Relaxed point defects in Co7Ni (Fm-3m)

Each is one defect in a periodic cell, named by the atoms that it adds and removes. Nearby atoms may have rearranged, and its site needn't be the most stable one. Unless it was free, the lattice is the bulk crystal's, which may come from another functional.

Rh in place of one Co atom (Co55Ni8Rh, net moment 107.2 μB), relaxed in r2SCAN:
64
Lattice="7.0092 0 -7.0092 -7.0092 -7.0092 0 0 7.0092 -7.0092" pbc="T T T"
Co 3.511 1.758 -12.261
Co 1.76 3.509 -12.261
Co 5.257 3.504 -12.261
Co 3.506 5.255 -12.261
Co -1.779 0.002 -12.234
Co 0.004 1.786 -12.233
Co -1.752 -1.754 -10.51
Co -3.501 0.002 -10.513
Ni 0.004 0.002 -10.514
Co 1.76 1.758 -10.51
Co 5.257 1.758 -10.515
Co 0.004 3.507 -10.512
Ni 3.508 3.507 -10.512
Co 1.76 5.255 -10.515
Co -1.752 -3.5 -8.764
Co -3.498 -1.754 -8.764
Co 0.004 -1.751 -8.761
Co -5.222 0.002 -8.791
Co -1.749 0.002 -8.761
Co 1.757 0.002 -8.761
Co 0.004 1.755 -8.761
Co 3.506 1.758 -8.764
Co 1.76 3.504 -8.764
Co 0.004 5.228 -8.791
Co -1.78 -5.224 -7.008
Co -3.501 -3.503 -7.008
Ni 0.004 -3.504 -7.008
Co -5.222 -1.781 -7.008
Co -1.75 -1.751 -7.008
Co 1.757 -1.751 -7.008
Rh -7.005 0.003 -7.008
Ni -3.502 0.002 -7.008
Co 0.003 0.002 -7.008
Ni 3.51 0.002 -7.008
Co -5.222 1.786 -7.008
Co -1.749 1.755 -7.008
Co 1.757 1.755 -7.008
Co -3.5 3.507 -7.008
Ni 0.004 3.508 -7.008
Co -1.779 5.228 -7.008
Co -3.503 -5.251 -5.252
Co -5.249 -3.505 -5.252
Co -1.752 -3.5 -5.252
Co -3.498 -1.754 -5.252
Co 0.004 -1.751 -5.255
Co -1.749 0.002 -5.255
Co 1.757 0.002 -5.255
Co 0.004 1.755 -5.255
Co -7.005 -1.781 -5.224
Co -5.222 0.002 -5.224
Co -5.249 -5.251 -3.506
Co -1.752 -5.251 -3.501
Co -7.005 -3.502 -3.503
Ni -3.501 -3.502 -3.503
Co -5.249 -1.754 -3.501
Co -1.752 -1.754 -3.506
Co -3.501 0.002 -3.503
Ni 0.004 0.002 -3.502
Co -3.498 -5.251 -1.755
Co -7.005 -5.223 -1.782
Co -5.249 -3.5 -1.755
Co -1.752 -3.505 -1.755
Co -3.503 -1.754 -1.755
Co -1.779 0.002 -1.782

Rh in place of one Ni atom (Co56Ni7Rh, net moment 108.2 μB), relaxed in r2SCAN:
64
Lattice="7.0092 0 -7.0092 -7.0092 -7.0092 0 0 7.0092 -7.0092" pbc="T T T"
Co -1.721 -1.722 -10.512
Ni 0.004 0.002 -10.512
Co 1.729 1.727 -10.512
Co -1.748 1.754 -10.512
Rh 3.509 3.507 -10.512
Co 0.007 -1.748 -8.758
Co -1.746 0.005 -8.758
Co 1.754 0 -8.758
Co -3.501 1.754 -8.76
Co 0.001 1.752 -8.758
Co -1.748 3.507 -8.76
Co -1.721 -3.502 -8.732
Co -3.501 -1.723 -8.732
Co 3.509 1.727 -8.733
Co 1.729 3.507 -8.733
Co -1.746 -5.257 -7.005
Co -3.501 -3.502 -7.005
Ni 0.004 -3.502 -7.008
Co -5.255 -1.748 -7.005
Co -1.746 -1.748 -7.005
Co 1.754 -1.748 -7.01
Co -7.005 0.002 -7.008
Ni -3.501 0.002 -7.008
Co 0.004 0.002 -7.008
Ni 3.508 0.002 -7.008
Co -1.746 1.752 -7.01
Co 1.754 1.752 -7.005
Ni 0.004 3.507 -7.008
Co -1.746 -7.004 -5.258
Co -3.501 -5.255 -5.256
Co 0.001 -5.257 -5.258
Co -5.253 -3.502 -5.256
Co -1.748 -3.502 -5.256
Co 1.729 -3.502 -5.283
Co -7.003 -1.748 -5.258
Co -3.501 -1.75 -5.256
Co 0.001 -1.748 -5.258
Co 3.509 -1.723 -5.283
Co -5.256 -0.001 -5.258
Co -1.746 0 -5.258
Co 1.754 0.005 -5.258
Co -3.501 1.727 -5.283
Co 0.007 1.752 -5.258
Co -1.721 3.507 -5.283
Co -3.501 -7.005 -3.503
Co -5.253 -5.255 -3.503
Co -7.003 -3.502 -3.503
Ni -3.501 -3.503 -3.503
Co 0.001 -3.503 -3.503
Co -5.253 -1.75 -3.503
Co -1.748 -1.75 -3.503
Co 1.729 -1.723 -3.503
Co -3.501 0 -3.503
Ni 0.004 0.002 -3.503
Co -1.721 1.727 -3.503
Co -5.253 -3.502 -1.75
Co -3.501 -1.75 -1.75
Co -5.255 -7.004 -1.748
Co -7.003 -5.257 -1.748
Co 0.001 -1.748 -1.748
Co -1.746 0 -1.748
Co -5.256 -5.257 -0.001
Co -3.501 -3.503 -0.001
Co -1.746 -1.748 -0.001
